Relaxed structures from a DFT study of the reaction O-H* + SiMe3(NMe2) → O-SiMe3* + HNMe2 (first ligand exchange) on α-cristobalite SiO2(101) with 4.9 single silanols per nm²

They can include metastable forms and reference structures, such as a clean host or a free molecule. Learned potentials proposed many of the starting structures, and made any amorphous part.

A slab (C5H31NO64Si33), relaxed in r2SCAN+rVV10 with the first 40 atoms held:
134
Lattice="12.8567 0 0 -2.0524 12.6918 0 0 0 27.5" pbc="T T F"
H 7.08 2.814 6
H 3.353 5.987 6
H -0.375 9.16 6
H 8.755 12.333 6
H 1.73 0.184 6.474
H 10.859 3.357 6.474
H 7.132 6.53 6.474
H 3.405 9.703 6.474
O 5.86 1.102 7.332
O 2.133 4.275 7.332
O 11.262 7.448 7.332
O 7.535 10.621 7.332
Si 6.589 2.542 7.355
Si 2.862 5.715 7.355
Si -0.866 8.888 7.355
Si 8.264 12.061 7.355
Si 2.254 0.295 7.843
O 9.267 0.518 7.773
Si 11.383 3.467 7.843
O 5.539 3.691 7.773
Si 7.656 6.64 7.843
O 1.812 6.864 7.773
Si 3.929 9.813 7.843
O 10.941 10.037 7.773
O 0 2.816 7.898
O 9.129 5.989 7.898
O 5.402 9.162 7.898
O 1.675 12.335 7.898
Si 5.232 0.017 8.345
O 2.383 1.84 8.29
Si 1.505 3.19 8.345
O 11.512 5.013 8.29
Si 10.634 6.363 8.345
O 7.785 8.186 8.29
Si 6.907 9.536 8.345
O 4.058 11.358 8.29
O 7.806 2.577 8.414
O 4.078 5.75 8.414
O 0.351 8.923 8.414
O 9.481 12.096 8.414
Si 10.775 11.238 8.848
Si 9.106 1.721 8.852
O 10.408 2.677 8.863
Si 5.377 4.891 8.857
O 6.681 5.846 8.864
Si 1.65 8.067 8.857
O 2.956 9.017 8.864
O -0.774 12.188 8.866
O 5.284 0.641 9.829
O 1.532 3.819 9.83
O 10.667 7.001 9.824
O 6.926 10.169 9.827
O 10.519 10.669 10.338
O 8.925 1.158 10.354
O 5.179 4.333 10.362
O 1.451 7.528 10.37
O 0.083 2.136 11.238
O 9.191 5.327 11.211
O 5.478 8.494 11.245
O 1.744 11.662 11.202
Si 4.605 0.373 11.265
Si 0.871 3.552 11.273
Si 9.985 6.738 11.254
Si 6.257 9.918 11.268
O 3.589 1.593 11.57
O -0.145 4.762 11.616
O 8.965 7.943 11.589
O 5.241 11.12 11.612
Si 9.384 1.367 11.894
Si 5.636 4.521 11.906
Si 1.901 7.732 11.915
Si 11.032 10.844 11.86
O -0.355 10.206 12.004
O 7.12 3.935 12.143
O 10.856 0.758 12.151
O 3.376 7.13 12.161
O 9.499 2.933 12.282
O 5.728 6.083 12.314
O -1.695 12.401 12.278
O 5.744 0.375 12.412
Si 12.409 1.106 12.38
O 2.026 3.552 12.406
Si 8.667 4.31 12.368
O 11.135 6.737 12.393
Si 4.928 7.481 12.391
O 1.991 9.282 12.358
O 7.422 9.927 12.392
Si 1.159 10.677 12.355
Si 3.35 2.679 12.746
Si 8.735 9.056 12.742
O 8.324 0.591 12.826
O 4.601 3.703 12.845
Si -0.393 5.888 12.753
O 0.859 6.908 12.848
O 10.007 10.052 12.837
Si 5.036 12.238 12.775
O 1.279 11.484 13.741
O -0.204 1.797 13.84
O 8.893 5.037 13.815
O 5.145 8.195 13.847
H 3.28 0.95 14.144
O 3.031 1.888 14.134
H 0.703 1.744 14.172
H 9.793 4.983 14.166
O -0.721 5.161 14.176
H 8.673 7.383 14.223
H 6.055 8.195 14.176
O 8.402 8.307 14.153
H 4.864 10.554 14.211
O 4.895 11.517 14.219
H -0.402 4.257 14.284
H -0.841 8.746 14.369
H 1.252 10.952 14.632
H -1.16 11.846 15.001
H 1.582 8.298 15.227
H 3.042 9.283 15.319
C -1.068 8.607 15.43
H 10.7 8.582 15.521
H -0.683 7.631 15.736
C 2.114 9.027 15.837
N 1.3 10.233 16.024
C -1.284 11.597 16.057
H 10.501 11.495 16.246
H 2.95 11.517 16.266
Si -0.405 10.004 16.464
H -0.929 12.444 16.648
H 2.382 8.559 16.793
C 2.038 11.236 16.801
H 1.431 12.133 16.931
H 2.32 10.859 17.792
C -0.553 9.613 18.286
H 0.015 8.719 18.552
H 11.261 9.432 18.556
H -0.192 10.436 18.907

A slab (C5H31NO64Si33), relaxed in r2SCAN+rVV10 with the first 40 atoms held:
134
Lattice="12.8567 0 0 -2.0524 12.6918 0 0 0 27.5" pbc="T T F"
H 7.08 2.814 6
H 3.353 5.987 6
H -0.375 9.16 6
H 8.755 12.333 6
H 1.73 0.184 6.474
H 10.859 3.357 6.474
H 7.132 6.53 6.474
H 3.405 9.703 6.474
O 5.86 1.102 7.332
O 2.133 4.275 7.332
O 11.262 7.448 7.332
O 7.535 10.621 7.332
Si 6.589 2.542 7.355
Si 2.862 5.715 7.355
Si -0.866 8.888 7.355
Si 8.264 12.061 7.355
Si 2.254 0.295 7.843
O 9.267 0.518 7.773
Si 11.383 3.467 7.843
O 5.539 3.691 7.773
Si 7.656 6.64 7.843
O 1.812 6.864 7.773
Si 3.929 9.813 7.843
O 10.941 10.037 7.773
O 0 2.816 7.898
O 9.129 5.989 7.898
O 5.402 9.162 7.898
O 1.675 12.335 7.898
Si 5.232 0.017 8.345
O 2.383 1.84 8.29
Si 1.505 3.19 8.345
O 11.512 5.013 8.29
Si 10.634 6.363 8.345
O 7.785 8.186 8.29
Si 6.907 9.536 8.345
O 4.058 11.358 8.29
O 7.806 2.577 8.414
O 4.078 5.75 8.414
O 0.351 8.923 8.414
O 9.481 12.096 8.414
Si 9.106 1.721 8.853
O 10.408 2.676 8.863
Si 5.377 4.891 8.854
O 6.679 5.847 8.863
Si 1.649 8.065 8.853
O 2.954 9.017 8.865
Si 10.78 11.239 8.851
O -0.774 12.193 8.865
O 5.263 0.661 9.817
O 1.54 3.831 9.824
O 10.666 7.008 9.821
O 6.9 10.16 9.835
O 8.928 1.163 10.359
O 5.186 4.311 10.351
O 1.433 7.501 10.353
O 10.578 10.673 10.352
O 0.094 2.154 11.228
O 9.174 5.356 11.21
O 1.765 11.684 11.244
Si 4.595 0.413 11.258
Si 0.871 3.575 11.263
Si 9.98 6.761 11.252
O 5.453 8.545 11.326
Si 6.251 9.956 11.299
O 3.563 1.618 11.567
O -0.156 4.776 11.594
O 8.976 7.978 11.585
O 5.264 11.187 11.638
Si 9.405 1.39 11.892
Si 5.649 4.526 11.889
Si 1.909 7.696 11.888
Si 11.068 10.869 11.883
O 10.875 0.777 12.145
O 7.126 3.928 12.141
O 3.373 7.062 12.108
O -0.317 10.251 12.105
O 9.522 2.96 12.262
O 5.753 6.093 12.258
O 2.027 9.251 12.301
O -1.67 12.432 12.282
O 5.757 0.467 12.376
Si 12.425 1.131 12.377
O 2.019 3.589 12.405
Si 8.669 4.326 12.362
O 11.131 6.749 12.39
Si 4.906 7.462 12.407
O 7.439 9.962 12.399
Si 1.229 10.659 12.385
Si 3.344 2.717 12.738
Si -0.4 5.892 12.743
Si 8.752 9.087 12.746
O 4.605 3.725 12.836
O 0.858 6.906 12.841
O 10.024 10.085 12.842
Si 5.035 12.325 12.778
O 8.36 0.624 12.852
O -0.194 1.833 13.833
O 8.891 5.045 13.813
O 1.498 11.391 13.799
O 5.016 8.059 13.911
O 3.019 1.941 14.136
H 3.345 1.032 14.2
H 0.714 1.784 14.167
H -0.426 4.239 14.25
H 9.794 5.008 14.157
O -0.726 5.152 14.159
H 8.633 7.392 14.198
H 5.884 8.341 14.22
O 8.456 8.34 14.162
O 4.812 11.672 14.245
H -0.817 8.684 14.318
H 3.911 11.35 14.368
H 1.359 10.853 14.684
H -1.063 11.786 14.909
H 1.573 8.215 15.185
C -1.073 8.547 15.372
H 10.693 8.532 15.433
H 3.063 9.124 15.431
H -0.703 7.571 15.691
C 2.089 8.889 15.868
C -1.236 11.553 15.962
N 1.308 10.12 16.057
H 10.54 11.489 16.109
Si -0.426 9.936 16.42
H 2.999 11.31 16.486
H -0.875 12.395 16.558
H 2.263 8.363 16.815
C 2.029 11.055 16.926
H 1.461 11.979 17.044
H 2.217 10.631 17.92
C -0.659 9.567 18.236
H -0.124 8.662 18.533
H 11.139 9.408 18.458
H -0.313 10.387 18.87

A slab (C5H31NO64Si33), relaxed in r2SCAN+rVV10 with the first 40 atoms held:
134
Lattice="12.8567 0 0 -2.0524 12.6918 0 0 0 27.5" pbc="T T F"
H 7.08 2.814 6
H 3.353 5.987 6
H -0.375 9.16 6
H 8.755 12.333 6
H 1.73 0.184 6.474
H 10.859 3.357 6.474
H 7.132 6.53 6.474
H 3.405 9.703 6.474
O 5.86 1.102 7.332
O 2.133 4.275 7.332
O 11.262 7.448 7.332
O 7.535 10.621 7.332
Si 6.589 2.542 7.355
Si 2.862 5.715 7.355
Si -0.866 8.888 7.355
Si 8.264 12.061 7.355
Si 2.254 0.295 7.843
O 9.267 0.518 7.773
Si 11.383 3.467 7.843
O 5.539 3.691 7.773
Si 7.656 6.64 7.843
O 1.812 6.864 7.773
Si 3.929 9.813 7.843
O 10.941 10.037 7.773
O 0 2.816 7.898
O 9.129 5.989 7.898
O 5.402 9.162 7.898
O 1.675 12.335 7.898
Si 5.232 0.017 8.345
O 2.383 1.84 8.29
Si 1.505 3.19 8.345
O 11.512 5.013 8.29
Si 10.634 6.363 8.345
O 7.785 8.186 8.29
Si 6.907 9.536 8.345
O 4.058 11.358 8.29
O 7.806 2.577 8.414
O 4.078 5.75 8.414
O 0.351 8.923 8.414
O 9.481 12.096 8.414
Si 10.775 11.238 8.848
Si 9.107 1.72 8.852
O 10.408 2.677 8.862
Si 5.377 4.891 8.857
O 6.68 5.846 8.864
Si 1.65 8.068 8.858
O 2.956 9.017 8.863
O -0.774 12.188 8.866
O 5.285 0.638 9.829
O 1.54 3.823 9.827
O 10.664 6.999 9.826
O 6.917 10.167 9.829
O 10.522 10.669 10.338
O 8.932 1.153 10.354
O 5.178 4.327 10.36
O 1.445 7.536 10.373
O 0.087 2.132 11.218
O 9.174 5.337 11.212
O 1.766 11.646 11.213
Si 4.612 0.366 11.266
Si 0.872 3.55 11.263
Si 9.981 6.74 11.258
O 5.481 8.495 11.26
Si 6.257 9.92 11.277
O 3.586 1.582 11.562
O -0.15 4.754 11.6
O 8.976 7.953 11.601
O 5.241 11.123 11.626
Si 9.391 1.372 11.892
Si 5.634 4.516 11.904
Si 1.897 7.728 11.919
Si 11.035 10.85 11.86
O -0.354 10.206 12.01
O 7.116 3.927 12.143
O 3.373 7.124 12.149
O 10.863 0.765 12.159
O 9.506 2.94 12.267
O 5.724 6.077 12.311
O -1.686 12.407 12.272
O 5.749 0.38 12.413
Si 12.418 1.111 12.371
O 2.021 3.544 12.401
Si 8.661 4.31 12.365
O 11.134 6.721 12.394
Si 4.922 7.476 12.398
O 1.984 9.276 12.378
O 7.428 9.934 12.392
Si 1.158 10.676 12.368
Si 3.348 2.671 12.735
Si -0.392 5.872 12.745
O 8.331 0.603 12.828
O 4.597 3.695 12.84
O 0.858 6.892 12.842
Si 8.741 9.068 12.753
O 10.011 10.069 12.844
Si 5.045 12.249 12.785
O 1.272 11.508 13.739
O -0.177 1.812 13.825
O 8.89 5.023 13.818
O 5.11 8.175 13.859
H 3.275 0.93 14.103
H 0.749 1.807 14.11
O 3.024 1.87 14.119
H -0.422 4.208 14.24
H 9.79 4.965 14.165
O -0.71 5.126 14.162
H 6.017 8.236 14.189
O 8.414 8.334 14.17
O 4.938 11.558 14.243
H 8.703 7.419 14.263
H -0.881 8.689 14.304
H 4.656 10.639 14.271
H 0.912 11.154 14.647
H 2.336 8.848 14.951
H -0.954 7.336 15.433
C -0.996 8.426 15.358
H -1.606 11.088 15.409
H 10.865 8.742 15.674
H -0.777 12.617 15.72
H 1.996 7.401 15.889
C 2.027 8.492 15.937
N 0.38 10.905 16.099
C -0.915 11.595 16.083
Si 0.352 9.154 16.411
H 1.48 12.665 16.467
H 2.807 8.764 16.651
H 2.333 11.169 16.851
C 1.361 11.662 16.886
H -1.371 11.653 17.079
H 1.054 11.767 17.935
C 0.003 8.833 18.219
H -0.048 7.758 18.411
H -0.951 9.265 18.528
H 0.783 9.242 18.865

A slab (C5H31NO64Si33), relaxed in r2SCAN+rVV10 with the first 40 atoms held:
134
Lattice="12.8567 0 0 -2.0524 12.6918 0 0 0 27.5" pbc="T T F"
H 7.08 2.814 6
H 3.353 5.987 6
H -0.375 9.16 6
H 8.755 12.333 6
H 1.73 0.184 6.474
H 10.859 3.357 6.474
H 7.132 6.53 6.474
H 3.405 9.703 6.474
O 5.86 1.102 7.332
O 2.133 4.275 7.332
O 11.262 7.448 7.332
O 7.535 10.621 7.332
Si 6.589 2.542 7.355
Si 2.862 5.715 7.355
Si -0.866 8.888 7.355
Si 8.264 12.061 7.355
Si 2.254 0.294 7.843
O 9.266 0.518 7.774
Si 11.383 3.467 7.843
O 5.539 3.691 7.774
Si 7.656 6.64 7.843
O 1.812 6.864 7.774
Si 3.929 9.813 7.843
O 10.942 10.037 7.774
O 0 2.816 7.898
O 9.129 5.989 7.898
O 5.402 9.162 7.898
O 1.675 12.335 7.898
Si 5.232 0.017 8.345
O 2.383 1.84 8.29
Si 1.505 3.19 8.345
O 11.512 5.013 8.29
Si 10.634 6.363 8.345
O 7.785 8.186 8.29
Si 6.907 9.536 8.345
O 4.058 11.358 8.29
O 7.806 2.577 8.414
O 4.078 5.75 8.414
O 0.351 8.923 8.414
O 9.48 12.096 8.414
Si 10.775 11.238 8.849
Si 9.106 1.72 8.853
O 10.408 2.676 8.863
Si 5.377 4.892 8.857
O 6.68 5.846 8.864
Si 1.65 8.068 8.857
O 2.956 9.017 8.864
O -0.775 12.188 8.866
O 5.283 0.639 9.829
O 1.532 3.819 9.83
O 10.666 7.001 9.824
O 6.925 10.169 9.827
O 10.521 10.669 10.338
O 8.925 1.155 10.354
O 5.179 4.332 10.362
O 1.451 7.527 10.37
O 0.084 2.135 11.237
O 9.19 5.327 11.212
O 5.479 8.494 11.245
O 1.744 11.663 11.207
Si 4.606 0.373 11.267
Si 0.871 3.552 11.273
Si 9.984 6.738 11.255
Si 6.258 9.918 11.268
O 3.591 1.594 11.57
O -0.145 4.76 11.616
O 8.965 7.942 11.592
O 5.24 11.12 11.613
Si 9.386 1.366 11.893
Si 5.637 4.521 11.906
Si 1.902 7.73 11.913
Si 11.034 10.844 11.861
O -0.353 10.206 12.005
O 10.858 0.756 12.15
O 7.12 3.933 12.143
O 3.378 7.127 12.158
O 9.501 2.932 12.279
O 5.73 6.083 12.313
O -1.692 12.401 12.277
O 5.746 0.376 12.413
Si 12.411 1.105 12.379
O 2.026 3.551 12.405
Si 8.667 4.308 12.368
O 11.136 6.736 12.392
Si 4.928 7.48 12.39
O 1.994 9.28 12.356
O 7.423 9.929 12.391
Si 1.161 10.675 12.358
Si 3.35 2.679 12.746
Si 8.736 9.058 12.744
O 8.326 0.591 12.826
O 4.601 3.704 12.845
Si -0.392 5.887 12.752
O 0.86 6.906 12.845
O 10.008 10.054 12.837
Si 5.038 12.238 12.776
O 1.285 11.476 13.747
O -0.204 1.797 13.839
O 8.894 5.031 13.817
O 5.142 8.195 13.846
O 3.032 1.89 14.135
H 3.286 0.953 14.151
H 0.703 1.742 14.173
H 9.795 4.98 14.163
O -0.721 5.161 14.176
H 8.673 7.389 14.23
H 6.052 8.205 14.174
O 8.401 8.313 14.156
H 4.843 10.557 14.211
O 4.902 11.519 14.221
H -0.405 4.257 14.284
H -0.851 8.754 14.359
H 1.264 10.939 14.636
H -1.148 11.839 15.008
H 1.577 8.283 15.192
H 3.051 9.243 15.319
C -1.069 8.604 15.42
H 10.7 8.579 15.52
H -0.682 7.625 15.713
C 2.113 8.993 15.822
N 1.313 10.206 16.021
C -1.263 11.59 16.066
H 2.979 11.466 16.279
H 10.523 11.497 16.268
Si -0.394 9.988 16.463
H -0.893 12.433 16.654
H 2.362 8.501 16.772
C 2.064 11.19 16.81
H 1.468 12.094 16.949
H 2.339 10.8 17.797
C -0.544 9.584 18.28
H -0.002 8.67 18.532
H 11.266 9.43 18.554
H -0.156 10.389 18.909

A slab (C3H24O64Si33), relaxed in r2SCAN+rVV10 with the first 40 atoms held:
124
Lattice="12.8567 0 0 -2.0524 12.6918 0 0 0 27.5" pbc="T T F"
H 7.08 2.814 6
H 3.353 5.987 6
H -0.375 9.16 6
H 8.755 12.333 6
H 1.73 0.184 6.474
H 10.859 3.357 6.474
H 7.132 6.53 6.474
H 3.405 9.703 6.474
O 5.86 1.102 7.332
O 2.133 4.275 7.332
O 11.262 7.448 7.332
O 7.535 10.621 7.332
Si 6.589 2.542 7.355
Si 2.862 5.715 7.355
Si -0.866 8.888 7.355
Si 8.264 12.061 7.355
Si 2.254 0.295 7.843
O 9.267 0.518 7.773
Si 11.383 3.467 7.843
O 5.539 3.691 7.773
Si 7.656 6.64 7.843
O 1.812 6.864 7.773
Si 3.929 9.813 7.843
O 10.941 10.037 7.773
O 0 2.816 7.898
O 9.129 5.989 7.898
O 5.402 9.162 7.898
O 1.675 12.335 7.898
Si 5.232 0.017 8.345
O 2.383 1.84 8.29
Si 1.505 3.19 8.345
O 11.512 5.013 8.29
Si 10.634 6.363 8.345
O 7.785 8.186 8.29
Si 6.907 9.536 8.345
O 4.058 11.358 8.29
O 7.806 2.577 8.414
O 4.078 5.75 8.414
O 0.351 8.923 8.414
O 9.481 12.096 8.414
Si 10.775 11.238 8.848
Si 9.108 1.72 8.852
O 10.408 2.678 8.862
Si 5.378 4.893 8.854
O 6.681 5.848 8.863
Si 1.649 8.066 8.853
O 2.953 9.02 8.865
O -0.773 12.187 8.866
O 5.251 0.616 9.845
O 1.532 3.831 9.824
O 10.67 7.011 9.819
O 6.924 10.176 9.825
O 10.521 10.663 10.334
O 8.942 1.15 10.353
O 5.195 4.328 10.358
O 1.449 7.498 10.354
O 0.143 2.114 11.24
O 9.218 5.331 11.21
O 5.479 8.516 11.249
Si 4.623 0.384 11.312
Si 0.881 3.555 11.268
Si 10 6.748 11.255
Si 6.269 9.932 11.275
O 1.765 11.672 11.334
O 3.616 1.609 11.635
O -0.169 4.732 11.617
O 8.974 7.943 11.599
O 5.26 11.14 11.628
Si 9.431 1.368 11.884
Si 5.683 4.538 11.89
Si 1.929 7.676 11.89
Si 11.053 10.824 11.851
O -0.339 10.167 11.971
O 10.902 0.753 12.132
O 7.156 3.927 12.125
O 3.408 7.073 12.102
O 9.548 2.935 12.258
O 5.794 6.103 12.277
O 2.024 9.228 12.33
O -1.65 12.377 12.273
O 5.787 0.406 12.432
Si 12.458 1.085 12.378
O 2.048 3.602 12.387
Si 8.703 4.304 12.361
O 11.161 6.754 12.383
Si 4.944 7.473 12.374
O 7.44 9.934 12.389
Si 1.163 10.598 12.388
Si -0.389 5.873 12.746
O 8.376 0.606 12.832
Si 3.373 2.751 12.756
O 4.639 3.751 12.844
O 0.897 6.851 12.828
Si 8.748 9.059 12.752
O 10.028 10.048 12.835
Si 5.083 12.264 12.79
O -0.157 1.765 13.841
O 8.925 5.011 13.815
O 5.097 8.162 13.843
O 1.226 11.244 13.861
H 0.758 1.757 14.155
O 3.012 2.059 14.188
H 9.825 4.96 14.167
O -0.748 5.176 14.174
H 5.992 8.202 14.206
O 8.418 8.333 14.169
O 4.965 11.578 14.249
H 8.721 7.424 14.28
H 4.715 10.65 14.288
H 3.483 1.252 14.415
H -0.368 4.31 14.353
H 0.139 8.433 14.741
H -1.229 9.547 14.862
C -0.278 9.263 15.318
Si 0.914 10.689 15.408
H 2.982 9.35 15.577
H -0.737 12.481 15.82
C 2.528 10.158 16.158
H 3.237 10.988 16.201
H -0.489 8.888 16.323
C 0.16 12.119 16.33
H 2.902 0.267 16.446
H 2.383 9.787 17.175
H -0.138 11.81 17.335

A slab (C3H24O64Si33), relaxed in r2SCAN+rVV10 with the first 40 atoms held:
124
Lattice="12.8567 0 0 -2.0524 12.6918 0 0 0 27.5" pbc="T T F"
H 7.08 2.814 6
H 3.353 5.987 6
H -0.375 9.16 6
H 8.755 12.333 6
H 1.73 0.184 6.474
H 10.859 3.357 6.474
H 7.132 6.53 6.474
H 3.405 9.703 6.474
O 5.86 1.102 7.332
O 2.133 4.275 7.332
O 11.262 7.448 7.332
O 7.535 10.621 7.332
Si 6.589 2.542 7.355
Si 2.862 5.715 7.355
Si -0.866 8.888 7.355
Si 8.264 12.061 7.355
Si 2.254 0.295 7.843
O 9.267 0.518 7.773
Si 11.383 3.467 7.843
O 5.539 3.691 7.773
Si 7.656 6.64 7.843
O 1.812 6.864 7.773
Si 3.929 9.813 7.843
O 10.941 10.037 7.773
O 0 2.816 7.898
O 9.129 5.989 7.898
O 5.402 9.162 7.898
O 1.675 12.335 7.898
Si 5.232 0.017 8.345
O 2.383 1.84 8.29
Si 1.505 3.19 8.345
O 11.512 5.013 8.29
Si 10.634 6.363 8.345
O 7.785 8.186 8.29
Si 6.907 9.536 8.345
O 4.058 11.358 8.29
O 7.806 2.577 8.414
O 4.078 5.75 8.414
O 0.351 8.923 8.414
O 9.481 12.096 8.414
Si 10.775 11.238 8.847
Si 9.108 1.72 8.852
O 10.408 2.678 8.862
Si 5.379 4.893 8.854
O 6.681 5.848 8.863
Si 1.649 8.066 8.854
O 2.953 9.019 8.865
O -0.773 12.187 8.866
O 5.253 0.615 9.845
O 1.533 3.83 9.824
O 10.671 7.011 9.819
O 6.924 10.176 9.825
O 10.519 10.664 10.333
O 8.941 1.152 10.354
O 5.196 4.329 10.358
O 1.448 7.5 10.354
O 0.142 2.113 11.239
O 9.218 5.33 11.208
O 5.478 8.516 11.248
Si 4.624 0.383 11.312
Si 0.881 3.554 11.268
Si 10 6.747 11.255
Si 6.269 9.931 11.275
O 1.766 11.671 11.335
O 3.618 1.609 11.633
O -0.169 4.731 11.616
O 8.975 7.942 11.598
O 5.261 11.14 11.628
Si 11.05 10.824 11.85
Si 9.43 1.368 11.885
Si 5.683 4.54 11.89
Si 1.927 7.677 11.891
O -0.341 10.167 11.967
O 10.901 0.753 12.131
O 7.156 3.93 12.126
O 3.407 7.075 12.102
O 9.547 2.935 12.26
O 5.792 6.104 12.277
O 2.021 9.228 12.333
O -1.652 12.377 12.273
O 5.787 0.404 12.433
Si 12.456 1.085 12.378
O 2.047 3.598 12.389
Si 8.704 4.305 12.361
O 11.162 6.753 12.382
Si 4.943 7.474 12.374
O 7.44 9.931 12.39
Si 1.16 10.599 12.388
Si -0.389 5.872 12.746
O 8.375 0.605 12.833
Si 3.374 2.749 12.755
O 4.638 3.752 12.843
O 0.897 6.849 12.828
Si 8.748 9.057 12.752
O 10.028 10.047 12.835
Si 5.083 12.262 12.791
O -0.159 1.765 13.841
O 8.927 5.016 13.814
O 5.095 8.164 13.843
O 1.216 11.247 13.861
H 0.755 1.752 14.159
O 3.019 2.052 14.186
H 9.827 4.963 14.164
O -0.75 5.173 14.173
H 5.99 8.207 14.204
O 8.422 8.329 14.169
O 4.969 11.576 14.25
H 8.719 7.418 14.275
H 4.709 10.65 14.291
H 3.483 1.236 14.398
H -0.372 4.305 14.35
H 0.239 8.394 14.805
H -1.187 9.44 14.79
C -0.252 9.228 15.313
Si 0.861 10.716 15.407
H 2.958 9.456 15.712
H -0.904 12.417 15.707
C 2.468 10.285 16.233
H 3.156 11.133 16.242
H -0.505 8.892 16.322
C -0.007 12.125 16.259
H 2.678 0.317 16.374
H 2.306 9.97 17.267
H -0.324 11.826 17.261

A slab (C3H24O64Si33), relaxed in r2SCAN+rVV10 with the first 40 atoms held:
124
Lattice="12.8567 0 0 -2.0524 12.6918 0 0 0 27.5" pbc="T T F"
H 7.08 2.814 6
H 3.353 5.987 6
H -0.375 9.16 6
H 8.755 12.333 6
H 1.73 0.184 6.474
H 10.859 3.357 6.474
H 7.132 6.53 6.474
H 3.405 9.703 6.474
O 5.86 1.102 7.332
O 2.133 4.275 7.332
O 11.262 7.448 7.332
O 7.535 10.621 7.332
Si 6.589 2.542 7.355
Si 2.862 5.715 7.355
Si -0.866 8.888 7.355
Si 8.264 12.061 7.355
Si 2.254 0.295 7.843
O 9.267 0.518 7.773
Si 11.383 3.467 7.843
O 5.539 3.691 7.773
Si 7.656 6.64 7.843
O 1.812 6.864 7.773
Si 3.929 9.813 7.843
O 10.941 10.037 7.773
O 0 2.816 7.898
O 9.129 5.989 7.898
O 5.402 9.162 7.898
O 1.675 12.335 7.898
Si 5.232 0.017 8.345
O 2.383 1.84 8.29
Si 1.505 3.19 8.345
O 11.512 5.013 8.29
Si 10.634 6.363 8.345
O 7.785 8.186 8.29
Si 6.907 9.536 8.345
O 4.058 11.358 8.29
O 7.806 2.577 8.414
O 4.078 5.75 8.414
O 0.351 8.923 8.414
O 9.481 12.096 8.414
Si 10.775 11.238 8.847
Si 9.108 1.72 8.852
O 10.408 2.678 8.863
Si 5.379 4.893 8.854
O 6.681 5.848 8.863
Si 1.649 8.066 8.854
O 2.953 9.019 8.865
O -0.773 12.187 8.867
O 5.251 0.62 9.843
O 1.533 3.832 9.823
O 10.67 7.01 9.819
O 6.924 10.174 9.826
O 10.521 10.665 10.334
O 8.943 1.152 10.354
O 5.195 4.328 10.357
O 1.448 7.499 10.355
O 0.137 2.119 11.236
O 9.21 5.336 11.209
Si 4.622 0.389 11.309
Si 0.878 3.558 11.265
Si 9.996 6.75 11.255
O 5.469 8.522 11.251
Si 6.266 9.934 11.275
O 1.768 11.674 11.331
O 3.613 1.611 11.632
O -0.171 4.737 11.611
O 8.973 7.948 11.595
O 5.261 11.147 11.624
Si 9.428 1.372 11.886
Si 5.678 4.54 11.89
Si 1.924 7.679 11.892
Si 11.05 10.83 11.851
O -0.34 10.175 11.972
O 10.9 0.76 12.137
O 7.152 3.931 12.129
O 3.402 7.075 12.11
O 9.544 2.94 12.257
O 5.789 6.106 12.272
O 2.021 9.231 12.329
O -1.654 12.384 12.271
O 5.787 0.413 12.428
Si 12.455 1.092 12.378
O 2.043 3.603 12.386
Si 8.699 4.309 12.361
O 11.155 6.753 12.384
Si 4.939 7.475 12.375
O 7.435 9.933 12.392
Si 1.164 10.604 12.387
Si -0.393 5.874 12.745
O 8.373 0.61 12.835
Si 3.369 2.752 12.755
O 4.634 3.753 12.844
O 0.888 6.858 12.831
Si 8.746 9.062 12.751
O 10.024 10.054 12.834
Si 5.08 12.268 12.787
O -0.153 1.776 13.838
O 8.923 5.017 13.815
O 5.097 8.162 13.845
O 1.232 11.249 13.86
H 0.766 1.776 14.145
O 3.002 2.059 14.184
H 9.824 4.964 14.165
O -0.748 5.168 14.17
H 5.993 8.199 14.205
O 8.424 8.332 14.168
O 4.958 11.576 14.243
H -0.385 4.29 14.331
H 8.723 7.421 14.273
H 4.716 10.645 14.277
H 3.462 1.245 14.411
H -0.016 8.512 14.685
H -1.301 9.697 14.946
C -0.343 9.335 15.326
Si 0.938 10.682 15.406
H 2.938 9.229 15.484
H -0.558 12.588 15.888
C 2.536 10.039 16.1
H 3.286 10.83 16.158
H -0.514 8.923 16.324
C 0.309 12.138 16.378
H 3.121 0.22 16.512
H 2.391 9.642 17.107
H -0.008 11.828 17.376
